Relaxed structures from a DFT study of Si on Ag's site in Ag (Fm-3m)

They can include metastable forms and reference structures, such as a clean host or a free molecule. Learned potentials proposed many of the starting structures, and made any amorphous part.

A periodic cell (Ag215Si), relaxed in r2SCAN:
216
Lattice="0 12.314 12.314 12.314 0 12.314 12.314 12.314 0" pbc="T T T"
Si 0 0 0
Ag 2.034 2.034 0
Ag 4.097 4.097 0
Ag 6.157 6.157 0
Ag 8.217 8.217 0
Ag 10.28 10.28 0
Ag 2.034 0 2.034
Ag 0 2.034 2.034
Ag 4.1 2.05 2.05
Ag 2.05 4.1 2.05
Ag 10.264 8.214 2.05
Ag 8.214 10.264 2.05
Ag 12.314 10.28 2.034
Ag 10.28 12.314 2.034
Ag 6.156 4.105 2.052
Ag 4.105 6.156 2.052
Ag 8.209 6.158 2.052
Ag 6.158 8.209 2.052
Ag 4.097 0 4.097
Ag 2.05 2.05 4.1
Ag 6.156 2.052 4.105
Ag 0 4.097 4.097
Ag 4.105 4.105 4.105
Ag 8.209 4.105 4.105
Ag 2.052 6.156 4.105
Ag 6.157 6.157 4.104
Ag 10.262 6.158 4.105
Ag 4.105 8.209 4.105
Ag 8.209 8.209 4.105
Ag 12.314 8.217 4.097
Ag 6.158 10.262 4.105
Ag 10.264 10.264 4.1
Ag 14.364 10.264 4.1
Ag 8.217 12.314 4.097
Ag 12.314 12.314 4.127
Ag 10.264 14.364 4.1
Ag 6.157 0 6.157
Ag 4.105 2.052 6.156
Ag 8.209 2.052 6.158
Ag 2.052 4.105 6.156
Ag 6.157 4.104 6.157
Ag 10.262 4.105 6.158
Ag 0 6.157 6.157
Ag 4.104 6.157 6.157
Ag 8.21 6.157 6.157
Ag 12.314 6.157 6.157
Ag 2.052 8.209 6.158
Ag 6.157 8.21 6.157
Ag 10.262 8.209 6.156
Ag 14.366 8.209 6.156
Ag 4.105 10.262 6.158
Ag 8.209 10.262 6.156
Ag 12.314 10.258 6.161
Ag 16.419 10.262 6.156
Ag 6.157 12.314 6.157
Ag 10.258 12.314 6.161
Ag 14.37 12.314 6.161
Ag 8.209 14.366 6.156
Ag 12.314 14.37 6.161
Ag 10.262 16.419 6.156
Ag 8.217 0 8.217
Ag 10.264 2.05 8.214
Ag 6.158 2.052 8.209
Ag 4.105 4.105 8.209
Ag 8.209 4.105 8.209
Ag 12.314 4.097 8.217
Ag 2.052 6.158 8.209
Ag 6.157 6.157 8.21
Ag 10.262 6.156 8.209
Ag 14.366 6.156 8.209
Ag 0 8.217 8.217
Ag 4.105 8.209 8.209
Ag 8.209 8.209 8.209
Ag 12.314 8.209 8.209
Ag 16.419 8.209 8.209
Ag 2.05 10.264 8.214
Ag 6.156 10.262 8.209
Ag 10.261 10.261 8.21
Ag 14.367 10.261 8.21
Ag 18.472 10.262 8.209
Ag 4.097 12.314 8.217
Ag 8.209 12.314 8.209
Ag 12.314 12.314 8.21
Ag 16.419 12.314 8.209
Ag 6.156 14.366 8.209
Ag 10.261 14.367 8.21
Ag 14.367 14.367 8.21
Ag 8.209 16.419 8.209
Ag 12.314 16.419 8.209
Ag 10.262 18.472 8.209
Ag 10.28 0 10.28
Ag 8.214 2.05 10.264
Ag 12.314 2.034 10.28
Ag 6.158 4.105 10.262
Ag 10.264 4.1 10.264
Ag 14.364 4.1 10.264
Ag 4.105 6.158 10.262
Ag 8.209 6.156 10.262
Ag 12.314 6.161 10.258
Ag 16.419 6.156 10.262
Ag 2.05 8.214 10.264
Ag 6.156 8.209 10.262
Ag 10.261 8.21 10.261
Ag 14.367 8.21 10.261
Ag 18.472 8.209 10.262
Ag 0 10.28 10.28
Ag 4.1 10.264 10.264
Ag 8.21 10.261 10.261
Ag 12.314 10.262 10.262
Ag 16.418 10.261 10.261
Ag 20.528 10.264 10.264
Ag 2.034 12.314 10.28
Ag 6.161 12.314 10.258
Ag 10.262 12.314 10.262
Ag 14.366 12.314 10.262
Ag 18.467 12.314 10.258
Ag 4.1 14.364 10.264
Ag 8.21 14.367 10.261
Ag 12.314 14.366 10.262
Ag 16.418 14.367 10.261
Ag 6.156 16.419 10.262
Ag 10.261 16.418 10.261
Ag 14.367 16.418 10.261
Ag 8.209 18.472 10.262
Ag 12.314 18.467 10.258
Ag 10.264 20.528 10.264
Ag 10.28 2.034 12.314
Ag 8.217 4.097 12.314
Ag 12.314 4.127 12.314
Ag 6.157 6.157 12.314
Ag 10.258 6.161 12.314
Ag 14.37 6.161 12.314
Ag 4.097 8.217 12.314
Ag 8.209 8.209 12.314
Ag 12.314 8.21 12.314
Ag 16.419 8.209 12.314
Ag 2.034 10.28 12.314
Ag 6.161 10.258 12.314
Ag 10.262 10.262 12.314
Ag 14.366 10.262 12.314
Ag 18.467 10.258 12.314
Ag 4.127 12.314 12.314
Ag 8.21 12.314 12.314
Ag 12.314 12.314 12.314
Ag 16.418 12.314 12.314
Ag 20.501 12.314 12.314
Ag 6.161 14.37 12.314
Ag 10.262 14.366 12.314
Ag 14.366 14.366 12.314
Ag 18.467 14.37 12.314
Ag 8.209 16.419 12.314
Ag 12.314 16.418 12.314
Ag 16.419 16.419 12.314
Ag 10.258 18.467 12.314
Ag 14.37 18.467 12.314
Ag 12.314 20.501 12.314
Ag 10.264 4.1 14.364
Ag 8.209 6.156 14.366
Ag 12.314 6.161 14.37
Ag 6.156 8.209 14.366
Ag 10.261 8.21 14.367
Ag 14.367 8.21 14.367
Ag 4.1 10.264 14.364
Ag 8.21 10.261 14.367
Ag 12.314 10.262 14.366
Ag 16.418 10.261 14.367
Ag 6.161 12.314 14.37
Ag 10.262 12.314 14.366
Ag 14.366 12.314 14.366
Ag 18.467 12.314 14.37
Ag 8.21 14.367 14.367
Ag 12.314 14.366 14.366
Ag 16.418 14.367 14.367
Ag 20.528 14.364 14.364
Ag 10.261 16.418 14.367
Ag 14.367 16.418 14.367
Ag 18.472 16.419 14.366
Ag 12.314 18.467 14.37
Ag 16.419 18.472 14.366
Ag 14.364 20.528 14.364
Ag 10.262 6.156 16.419
Ag 8.209 8.209 16.419
Ag 12.314 8.209 16.419
Ag 6.156 10.262 16.419
Ag 10.261 10.261 16.418
Ag 14.367 10.261 16.418
Ag 8.209 12.314 16.419
Ag 12.314 12.314 16.418
Ag 16.419 12.314 16.419
Ag 10.261 14.367 16.418
Ag 14.367 14.367 16.418
Ag 18.472 14.366 16.419
Ag 12.314 16.419 16.419
Ag 16.419 16.419 16.419
Ag 20.523 16.419 16.419
Ag 14.366 18.472 16.419
Ag 18.471 18.471 16.418
Ag 16.419 20.523 16.419
Ag 10.262 8.209 18.472
Ag 8.209 10.262 18.472
Ag 12.314 10.258 18.467
Ag 10.258 12.314 18.467
Ag 14.37 12.314 18.467
Ag 12.314 14.37 18.467
Ag 16.419 14.366 18.472
Ag 14.366 16.419 18.472
Ag 18.471 16.418 18.471
Ag 16.418 18.471 18.471
Ag 20.524 18.471 18.471
Ag 18.471 20.524 18.471
Ag 10.264 10.264 20.528
Ag 12.314 12.314 20.501
Ag 14.364 14.364 20.528
Ag 16.419 16.419 20.523
Ag 18.471 18.471 20.524
Ag 20.523 20.523 20.523
